Relaxed crystal structures

NbFeNiAs (P42/mmc), relaxed in r2SCAN+rVV10:
{"group": "P4_2/mmc", "cell": {"a": 3.744, "c": 7.688}, "sites": [["Nb", "2e", 0, 0, 0.25], ["Fe", "2f", 0.5, 0.5, 0.25], ["Ni", "2c", 0, 0.5, 0], ["As", "2d", 0, 0.5, 0.5]]}

NbFeNiAs (R3m), relaxed in r2SCAN+rVV10:
{"group": "R3m", "cell": {"a": 4.279, "c": 10.042}, "sites": [["Nb", "3a", 0, 0, 0], ["Fe", "3a", 0, 0, 0.2514], ["Ni", "3a", 0, 0, 0.7314], ["As", "3a", 0, 0, 0.4965]]}

NbFeNiAs (P21), relaxed in r2SCAN+rVV10:
{"group": "P2_1", "cell": {"a": 4.885, "b": 6.634, "c": 6.703, "beta": 92.28}, "sites": [["Nb", "2a", 0.1233, 0, 0.4737], ["Nb", "2a", 0.3736, 0.9076, 0.034], ["Fe", "2a", 0.1262, 0.2923, 0.2151], ["Fe", "2a", 0.385, 0.7096, 0.7009], ["Ni", "2a", 0.1085, 0.2038, 0.8095], ["Ni", "2a", 0.397, 0.6013, 0.2902], ["As", "2a", 0.1323, 0.5372, 0.9527], ["As", "2a", 0.369, 0.3655, 0.5601]]}

NbFeNiAs (Cmcm), relaxed in r2SCAN+rVV10:
{"group": "Cmcm", "cell": {"a": 3.473, "b": 36.204, "c": 3.54}, "sites": [["Fe", "4c", 0, 0.0264, 0.25], ["Fe", "4c", 0, 0.4728, 0.25], ["Ni", "4c", 0, 0.5767, 0.25], ["Ni", "4c", 0, 0.9229, 0.25], ["As", "4c", 0, 0.1211, 0.25], ["Nb", "4c", 0, 0.3536, 0.25], ["As", "4c", 0, 0.6998, 0.25], ["Nb", "4c", 0, 0.7753, 0.25]]}

NbFeNiAs (Cmcm), relaxed in r2SCAN+rVV10:
{"group": "Cmcm", "cell": {"a": 3.482, "b": 186.399, "c": 3.495}, "sites": [["Fe", "4c", 0, 0.0052, 0.25], ["Fe", "4c", 0, 0.4948, 0.25], ["Ni", "4c", 0, 0.5148, 0.25], ["Ni", "4c", 0, 0.9852, 0.25], ["Fe", "4c", 0, 0.0244, 0.25], ["Fe", "4c", 0, 0.4756, 0.25], ["Ni", "4c", 0, 0.534, 0.25], ["Ni", "4c", 0, 0.966, 0.25], ["Fe", "4c", 0, 0.0436, 0.25], ["Fe", "4c", 0, 0.4564, 0.25], ["Ni", "4c", 0, 0.5532, 0.25], ["Ni", "4c", 0, 0.9468, 0.25], ["Fe", "4c", 0, 0.0628, 0.25], ["Fe", "4c", 0, 0.4372, 0.25], ["Ni", "4c", 0, 0.5723, 0.25], ["Ni", "4c", 0, 0.9276, 0.25], ["Fe", "4c", 0, 0.0818, 0.25], ["Fe", "4c", 0, 0.418, 0.25], ["Ni", "4c", 0, 0.5916, 0.25], ["Ni", "4c", 0, 0.9084, 0.25], ["As", "4c", 0, 0.1003, 0.25], ["Nb", "4c", 0, 0.3948, 0.25], ["As", "4c", 0, 0.6158, 0.25], ["Nb", "4c", 0, 0.8792, 0.25], ["As", "4c", 0, 0.3686, 0.25], ["Nb", "4c", 0, 0.1364, 0.25], ["As", "4c", 0, 0.8531, 0.25], ["Nb", "4c", 0, 0.6519, 0.25], ["As", "4c", 0, 0.1625, 0.25], ["Nb", "4c", 0, 0.3325, 0.25], ["As", "4c", 0, 0.678, 0.25], ["Nb", "4c", 0, 0.8169, 0.25], ["As", "4c", 0, 0.3064, 0.25], ["Nb", "4c", 0, 0.1986, 0.25], ["As", "4c", 0, 0.7909, 0.25], ["Nb", "4c", 0, 0.7142, 0.25], ["As", "4c", 0, 0.2247, 0.25], ["Nb", "4c", 0, 0.2702, 0.25], ["As", "4c", 0, 0.7401, 0.25], ["Nb", "4c", 0, 0.755, 0.25]]}

NbFeNiAs (Pmm2), relaxed in r2SCAN+rVV10:
{"group": "Pmm2", "cell": {"a": 3.478, "b": 3.479, "c": 18.81}, "sites": [["Ni", "1a", 0, 0, 0.0002], ["Ni", "1d", 0.5, 0.5, 0], ["As", "1c", 0.5, 0, 0.0865], ["Nb", "1b", 0, 0.5, 0.1347], ["As", "1a", 0, 0, 0.2399], ["Nb", "1d", 0.5, 0.5, 0.2904], ["As", "1b", 0, 0.5, 0.3944], ["Nb", "1c", 0.5, 0, 0.4442], ["As", "1d", 0.5, 0.5, 0.5498], ["Nb", "1a", 0, 0, 0.6004], ["Ni", "1b", 0, 0.5, 0.7052], ["Ni", "1c", 0.5, 0, 0.7038], ["Fe", "1a", 0, 0, 0.8013], ["Fe", "1d", 0.5, 0.5, 0.7985], ["Fe", "1b", 0, 0.5, 0.9042], ["Fe", "1c", 0.5, 0, 0.9028]]}

NbFeNiAs (P21/m), relaxed in r2SCAN+rVV10:
{"group": "P2_1/m", "cell": {"a": 6.211, "b": 3.761, "c": 18.689, "beta": 80.97}, "sites": [["Ni", "2e", 0.8248, 0.25, 0.132], ["Ni", "2e", 0.2541, 0.25, 0.2796], ["Ni", "2e", 0.6477, 0.25, 0.5282], ["Ni", "2e", 0.0795, 0.25, 0.6681], ["As", "2e", 0.4373, 0.25, 0.1617], ["As", "2e", 0.8949, 0.25, 0.2559], ["As", "2e", 0.2649, 0.25, 0.5468], ["As", "2e", 0.7162, 0.25, 0.6483], ["Nb", "2e", 0.579, 0.25, 0.3712], ["Nb", "2e", 0.0483, 0.25, 0.435], ["Nb", "2e", 0.3961, 0.25, 0.7612], ["Nb", "2e", 0.8811, 0.25, 0.8311], ["Fe", "2e", 0.4479, 0.25, 0.9107], ["Fe", "2e", 0.0544, 0.25, 0.9533], ["Fe", "2e", 0.227, 0.25, 0.0636], ["Fe", "2e", 0.6546, 0.25, 0.014]]}

NbFeNiAs (Pnma), relaxed in r2SCAN+rVV10:
{"group": "Pnma", "cell": {"a": 8.763, "b": 3.594, "c": 6.869}, "sites": [["Nb", "4c", 0.9239, 0.25, 0.1631], ["As", "4c", 0.2202, 0.25, 0.0554], ["Ni", "4c", 0.3498, 0.25, 0.7535], ["Fe", "4c", 0.0894, 0.25, 0.5174]]}
